Relaxed surfaces of IrGa2O6 (P21212)

Miller indices refer to the conventional cell with roughly a = 5.0 Å, b = 4.3 Å, c = 17.2 Å. A slab's termination, or an adsorbate's site, needn't be the most stable one. Unless it was free, the lattice is the bulk crystal's, which may come from another functional.

A (112) slab (32 Ga, 16 Ir and 96 O atoms, net moment 0.6 μB), relaxed in r2SCAN with the first 68 atoms held:
144
Lattice="6.5611 0 0 0.8903 18.3718 0 0 0 28.4699" pbc="T T F"
O 4.61 0.648 11.674
O 6.455 5.218 11.699
O 1.781 9.717 11.781
O 3.638 14.365 11.755
Ir 3.284 2.016 11.972
Ir 5.148 6.623 11.965
O 1.991 3.414 12.211
O 3.896 8.043 12.238
O 5.655 12.597 12.178
O 0.922 17.171 12.186
Ga 1.868 7.808 12.416
Ga 6.563 3.327 12.466
Ga 3.723 12.545 12.48
Ga 5.597 17.293 12.536
O 4.584 3.223 12.722
O 6.4 7.865 12.706
O 1.793 12.39 12.732
O 3.711 16.971 12.719
Ga 2.316 18.292 12.916
Ga 3.294 4.671 12.965
Ga 5.147 9.409 13.027
Ga 7.016 13.887 12.981
O 1.95 6.054 13.242
O 3.776 10.759 13.248
O 5.636 15.354 13.239
O 0.103 1.452 13.267
Ir 1.866 10.594 13.477
Ir 3.739 15.197 13.48
O 2.755 1.305 13.673
O 4.627 5.895 13.676
O 6.517 10.572 13.754
O 1.843 15.159 13.772
O 1.951 8.812 14.162
O 3.84 13.424 14.223
O 6.681 4.235 14.272
O 5.695 18.008 14.328
O 2.741 4.062 14.74
O 1.787 17.864 14.715
O 4.629 8.561 14.822
O 6.485 13.209 14.796
Ir 6.131 0.86 15.013
Ir 1.434 5.467 15.006
O 1.941 11.441 15.219
O 3.77 16.015 15.228
O 4.838 2.258 15.252
O 6.743 6.887 15.279
Ga 2.849 2.171 15.507
Ga 4.715 6.652 15.458
Ga 6.57 11.389 15.522
Ga 1.883 16.137 15.577
O 2.686 6.709 15.747
O 0.87 2.067 15.763
O 4.64 11.234 15.773
O 6.559 15.815 15.76
Ga 6.141 3.515 16.006
Ga 3.303 12.731 16.022
Ga 5.164 17.136 15.957
Ga 1.434 8.253 16.068
O 2.95 0.296 16.308
O 4.798 4.898 16.283
O 6.624 9.603 16.289
O 1.923 14.198 16.28
Ir 4.714 9.438 16.518
Ir 6.587 14.041 16.522
O 5.603 0.149 16.714
O 0.913 4.739 16.717
O 2.804 9.416 16.796
O 4.69 14.003 16.813
O 0.808 3.601 7.023
O 2.837 8.273 7.11
O 5.696 1.942 8.315
O 0.937 6.758 8.302
O 1.89 1.674 8.503
O 3.564 6.253 8.633
Ir 0.538 3.092 8.664
Ir 2.421 7.712 8.702
O 0.857 15.355 8.82
O 5.203 10.681 8.864
O 1.069 9.287 9.044
O 5.752 4.57 9.068
O 1.821 4.346 9.454
O 5.211 13.667 9.542
Ga 1.735 0.201 9.551
Ga 3.847 4.539 9.597
O 3.446 8.948 9.646
O 7.373 18.14 9.569
Ga 5.865 8.976 9.667
Ga 7.106 13.726 9.654
Ga 0.517 5.775 9.936
O 0.834 11.936 9.875
O 2.947 16.616 9.904
Ga 5.394 1.305 10.089
Ga 2.156 10.475 10.118
O 3.853 2.593 10.196
O 5.63 7.191 10.158
Ga 4.294 15.23 10.271
Ir 5.405 11.741 10.361
Ir 0.961 16.376 10.394
O 1.764 7.09 10.619
O 6.64 2.551 10.652
O 3.475 11.744 10.675
O 5.581 16.45 10.692
O 5.663 9.998 11.224
O 0.986 14.549 11.247
O 1.986 0.752 11.294
O 3.813 5.392 11.268
O 4.821 7.634 17.146
O 2.954 3.019 17.238
O 6.744 12.248 17.231
O 1.939 16.831 17.32
O 4.693 16.611 17.8
O 5.669 3.005 17.853
O 0.892 7.601 17.85
O 2.902 12.059 17.939
Ir 4.204 4.356 18.076
Ir 3.333 17.99 18.105
Ga 5.682 1.207 18.22
Ga 0.905 5.791 18.268
O 2.976 5.796 18.304
O 4.806 10.216 18.273
O 6.656 14.866 18.417
Ga 4.752 14.785 18.533
O 1.048 1.146 18.632
Ga 2.773 10.209 18.574
O 5.455 5.596 18.826
Ga 1.671 15.735 18.776
O 3.907 0.817 18.943
Ga 2.574 2.19 18.861
Ga 4.234 7.208 18.883
Ga 6.163 11.544 18.872
O 0.876 10.132 19.117
O 3.044 14.631 19.219
O 2.856 8.409 19.369
O 4.941 12.935 19.415
O 2.662 17.176 19.643
O 3.519 3.555 19.66
Ir 0.888 8.206 19.783
O 5.627 8.188 19.794
O 1.17 12.735 19.825
Ir 2.964 12.713 19.888
O 1.095 6.352 20.083
O 3.212 10.95 20.311
O 1.218 8.618 21.428
O 3.311 13.257 21.501

A (001) slab (16 Ga, 8 Ir and 48 O atoms), relaxed in r2SCAN:
72
Lattice="6.5611 0 0 0.8659 6.5069 0 0 0 30.0908" pbc="T T F"
O 1.844 0.194 7.18
O 1.842 3.045 7.18
O 5.557 3.447 7.18
O 5.556 6.299 7.18
Ga 5.124 1.618 7.609
Ga 2.277 4.871 7.609
Ir 1.843 1.618 8.483
Ir 5.557 4.872 8.483
O 6.535 1.345 8.707
O 3.713 1.899 8.702
O 3.687 4.599 8.707
O 0.865 5.152 8.702
O 1.911 0.298 9.943
O 1.781 2.945 9.948
O 5.624 3.552 9.943
O 5.494 6.199 9.948
Ga 3.701 3.245 10.104
Ga 7.414 6.498 10.104
Ga 6.99 3.252 11.432
Ga 4.143 6.505 11.432
O 6.449 1.326 11.504
O 3.824 1.917 11.502
O 3.602 4.579 11.504
O 0.977 5.17 11.502
O 1.897 0.283 12.939
O 1.82 2.963 12.943
Ir 3.714 3.251 12.897
O 5.61 3.537 12.939
O 5.533 6.217 12.943
Ir 0.866 6.504 12.897
O 6.533 1.34 14.279
O 3.748 1.907 14.277
O 3.685 4.594 14.279
O 0.9 5.16 14.277
Ga 1.859 1.623 14.5
Ga 5.573 4.877 14.5
Ga 5.141 1.624 15.59
Ga 2.293 4.878 15.59
O 1.957 0.206 15.811
O 1.763 3.042 15.811
O 5.67 3.459 15.811
O 5.476 6.296 15.811
O 3.818 1.839 17.146
O 0.97 5.093 17.146
O 6.465 1.411 17.15
Ir 0.436 3.253 17.192
O 3.617 4.665 17.15
Ir 4.15 6.506 17.192
O 1.981 0.285 18.586
O 1.744 2.968 18.587
O 5.695 3.538 18.586
O 5.458 6.222 18.587
Ga 0.003 0.003 18.658
Ga 3.716 3.257 18.658
Ga 3.291 0.011 19.985
Ga 0.443 3.265 19.985
O 6.448 1.397 20.146
O 3.84 1.876 20.142
O 3.6 4.651 20.146
O 0.993 5.129 20.142
O 1.952 0.202 21.383
O 1.776 3.075 21.387
O 5.665 3.456 21.383
O 5.489 6.329 21.387
Ir 5.148 1.638 21.606
Ir 2.3 4.892 21.606
Ga 1.868 1.638 22.479
Ga 5.581 4.891 22.479
O 6.559 1.45 22.909
O 3.734 1.828 22.909
O 3.712 4.703 22.909
O 0.886 5.081 22.909

A (112) slab (32 Ga, 16 Ir and 96 O atoms, net moment 0.4 μB), relaxed in r2SCAN with the first 58 atoms held:
144
Lattice="6.5611 0 0 0.8903 18.3718 0 0 0 27.4407" pbc="T T F"
O 4.61 0.648 11.649
O 6.455 5.218 11.674
O 3.638 14.365 11.73
O 1.781 9.717 11.756
Ir 3.284 2.016 11.947
Ir 5.148 6.623 11.94
O 1.991 3.414 12.186
O 3.896 8.043 12.213
O 5.655 12.597 12.153
O 0.922 17.171 12.162
Ga 6.563 3.327 12.441
Ga 1.868 7.808 12.392
Ga 3.723 12.545 12.456
Ga 5.597 17.293 12.512
O 4.584 3.223 12.697
O 6.4 7.865 12.681
O 1.793 12.39 12.707
O 3.711 16.971 12.694
Ga 3.294 4.671 12.94
Ga 2.316 18.292 12.891
Ga 5.147 9.409 13.002
Ga 7.016 13.887 12.956
O 0.103 1.452 13.242
O 1.95 6.054 13.217
O 3.776 10.759 13.223
O 5.636 15.354 13.214
Ir 1.866 10.594 13.452
Ir 3.739 15.197 13.456
O 2.755 1.305 13.648
O 4.627 5.895 13.651
O 6.517 10.572 13.73
O 1.843 15.159 13.747
O 1.951 8.812 14.137
O 6.681 4.235 14.247
O 3.84 13.424 14.198
O 5.695 18.008 14.303
O 2.741 4.062 14.715
O 1.787 17.864 14.69
O 4.629 8.561 14.797
O 6.485 13.209 14.771
Ir 6.131 0.86 14.988
Ir 1.434 5.467 14.982
O 4.838 2.258 15.227
O 1.941 11.441 15.194
O 3.77 16.015 15.203
O 6.743 6.887 15.254
Ga 4.715 6.652 15.433
Ga 2.849 2.171 15.482
Ga 6.57 11.389 15.497
Ga 1.883 16.137 15.553
O 0.87 2.067 15.739
O 2.686 6.709 15.722
O 4.64 11.234 15.748
O 6.559 15.815 15.735
Ga 5.164 17.136 15.932
Ga 6.141 3.515 15.981
Ga 1.434 8.253 16.043
Ga 3.303 12.731 15.997
O 0.44 3.792 7.232
O 3.363 7.262 7.931
O 5.53 1.878 8.26
O 0.68 6.759 8.255
O 1.649 1.746 8.572
Ir 0.354 2.981 8.746
O 5.417 10.752 8.808
O 7.267 15.289 8.832
Ir 2.053 7.835 8.86
O 1.032 9.322 8.903
O 3.157 14.089 8.93
O 4.446 18.188 8.905
O 5.439 4.554 9.1
O 1.786 4.404 9.397
Ga 1.894 0.055 9.541
O 3.395 9.225 9.536
O 7.402 18.06 9.541
Ga 4.894 0.751 9.64
O 5.52 13.493 9.581
Ga 1.533 13.692 9.574
Ga 3.672 4.303 9.714
Ga 5.235 9.029 9.709
Ga 0.299 5.668 9.764
O 1.037 11.942 9.898
O 5.519 7.233 10.131
Ga 4.109 15.154 10.057
O 3.765 2.489 10.165
Ga 2.299 10.586 10.166
O 2.737 16.549 10.164
Ir 5.592 11.836 10.319
Ir 0.845 16.3 10.373
O 6.543 2.661 10.543
O 1.696 7.056 10.51
O 3.663 11.809 10.663
O 5.492 16.304 10.673
O 3.758 5.422 11.229
O 5.666 10.027 11.213
O 1.022 14.541 11.213
O 1.915 0.828 11.277
O 4.806 4.911 16.342
O 6.631 9.608 16.291
O 1.967 14.183 16.339
O 2.935 0.251 16.431
Ir 4.708 9.45 16.489
Ir 6.618 14.035 16.485
O 5.58 0.074 16.684
O 0.909 4.745 16.701
O 2.791 9.394 16.849
O 4.682 13.929 16.792
O 4.817 7.648 17.143
O 2.967 2.992 17.228
O 6.754 12.237 17.216
O 1.95 16.78 17.312
O 5.669 2.926 17.759
O 0.9 7.372 17.817
O 4.682 16.621 17.847
O 2.826 11.951 17.88
Ir 4.253 4.305 18.109
Ga 5.521 1.152 18.19
Ir 3.269 17.986 18.157
O 4.818 10.244 18.272
O 3.033 5.725 18.359
O 6.642 14.824 18.395
O 0.953 1.014 18.533
Ga 4.729 14.813 18.462
Ga 0.951 5.261 18.592
Ga 2.886 10.028 18.686
Ga 2.215 2.39 18.837
Ga 1.616 15.739 18.788
O 5.508 5.56 18.881
Ga 4.312 7.139 18.908
Ga 6.217 11.575 18.883
O 3.709 0.888 18.953
O 0.92 10.044 19.09
O 2.997 14.572 19.199
O 4.887 12.935 19.419
O 1.238 3.732 19.531
Ir 0.863 8.1 19.497
O 2.881 8.306 19.45
O 3.834 3.455 19.614
Ir 2.923 12.645 19.587
O 2.578 17.109 19.684
O 5.625 8.182 19.855
O 1.098 12.645 19.878
O 1.118 6.445 20.189
O 3.239 11.011 20.333

A (110) slab (32 Ga, 16 Ir and 96 O atoms, net moment 2.6 μB), relaxed in r2SCAN with the first 71 atoms held:
144
Lattice="6.5611 0 0 0.0244 17.173 0 0 0 28.8169" pbc="T T F"
O 4.798 9.285 11.897
O 4.805 0.767 12.049
O 4.838 3.546 11.984
O 4.798 6.38 12.014
O 4.789 12.117 11.954
O 4.77 15.072 11.97
Ga 6.141 4.988 12.244
Ga 6.15 13.609 12.248
Ir 6.131 2.154 12.256
Ga 2.849 3.555 12.254
Ga 2.857 12.176 12.256
Ir 2.874 15.011 12.252
O 0.896 0.769 12.461
O 0.87 3.548 12.53
O 0.913 6.384 12.475
O 0.927 12.121 12.546
O 0.977 15.078 12.538
O 0.915 9.284 12.603
O 2.968 5.044 13.621
O 3.03 7.88 13.623
O 2.91 10.778 13.606
O 2.974 13.615 13.574
O 2.904 16.394 13.596
O 2.95 2.085 13.667
Ga 4.274 0.528 13.881
Ir 4.282 6.456 13.871
Ga 1.002 7.723 13.874
Ga 4.281 9.437 13.878
Ir 1 10.705 13.878
Ga 1.017 16.633 13.88
O 5.603 2.091 14.098
O 5.589 5.047 14.12
O 5.534 7.88 14.124
O 5.651 10.783 14.146
O 5.619 13.618 14.186
O 5.693 16.396 14.165
O 1.125 3.542 15.237
O 1.085 9.281 15.15
O 1.075 12.113 15.208
O 1.057 15.068 15.224
O 1.091 0.763 15.302
O 1.084 6.376 15.267
Ir 2.418 2.15 15.509
Ga 5.697 3.551 15.507
Ga 2.428 4.984 15.497
Ga 5.704 12.172 15.509
Ga 2.437 13.605 15.501
Ir 5.721 15.007 15.505
O 3.744 0.765 15.715
O 3.761 6.38 15.729
O 3.718 3.544 15.783
O 3.774 12.117 15.799
O 3.824 15.074 15.791
O 3.763 9.28 15.856
O 5.821 13.611 16.828
O 5.751 16.39 16.849
O 5.798 2.081 16.92
O 5.815 5.04 16.874
O 5.877 7.876 16.877
O 5.758 10.774 16.859
Ga 0.56 0.524 17.134
Ir 0.568 6.452 17.125
Ga 3.849 7.72 17.127
Ga 0.568 9.433 17.131
Ir 3.848 10.701 17.132
Ga 3.865 16.629 17.133
O 1.889 2.087 17.352
O 1.875 5.043 17.373
O 1.82 7.876 17.377
O 1.938 10.779 17.399
O 1.979 16.392 17.418
O 3.369 2.131 7.122
O 0.55 15.832 7.528
O 6.032 13.212 7.963
O 1.868 13.512 8.509
O 1.928 3.613 8.691
O 1.879 0.792 8.773
Ir 6.531 14.817 8.76
Ir 3.287 1.997 8.85
O 4.752 3.569 8.922
O 2.038 6.29 8.853
O 4.653 15.14 9.099
O 4.594 0.818 9.208
Ga 3.433 4.892 9.175
O 4.457 6.469 9.168
O 4.384 11.975 9.208
Ga 0.608 12.288 9.224
Ga 0.117 3.556 9.343
Ga 3.545 13.627 9.252
O 4.519 9.277 9.396
O 0.161 10.717 10.044
O 0.056 16.328 10.153
O 0.193 7.91 10.295
O 0.082 2.016 10.405
O 0.037 5.115 10.361
O 6.541 13.634 10.385
Ir 4.682 10.695 10.538
Ga 1.403 0.439 10.574
Ir 1.462 6.484 10.575
Ga 4.711 7.71 10.606
Ga 4.8 16.613 10.591
O 2.78 2.17 10.73
O 2.667 7.942 10.837
Ga 1.382 9.43 10.803
O 2.733 10.803 10.846
O 2.874 16.352 10.841
O 2.735 5.02 10.944
O 2.759 13.603 10.973
O 1.966 13.58 17.469
O 3.928 9.234 18.381
O 3.943 6.34 18.499
O 3.938 12.07 18.519
O 3.93 0.629 18.577
O 3.941 3.501 18.579
Ga 1.917 3.616 18.566
Ga 5.377 13.527 18.64
O 4.034 15.056 18.582
Ir 5.225 2.073 18.828
Ga 5.29 4.909 18.767
Ir 2.108 14.928 18.791
Ga 1.959 12.085 18.886
O 0.108 0.751 19.003
O 0.064 6.314 19.024
O 0.022 9.245 19.033
O 6.56 3.473 19.139
O 0.162 14.952 19.115
O 0.069 12.218 19.334
O 2.34 13.606 20.033
O 2.106 4.781 20.151
Ga 6.268 7.709 20.19
Ga 3.445 9.382 20.203
O 2.028 10.65 20.238
Ga 0.131 16.489 20.187
Ir 3.201 6.228 20.27
O 2.124 7.69 20.264
O 2.085 16.355 20.309
Ir 0.038 10.481 20.441
Ga 3.803 17.162 20.36
O 4.606 1.784 20.569
O 4.729 5.318 20.653
O 4.469 7.849 20.682
O 4.811 10.653 20.754
O 5.199 16.347 21.158
O 0.276 8.924 21.503
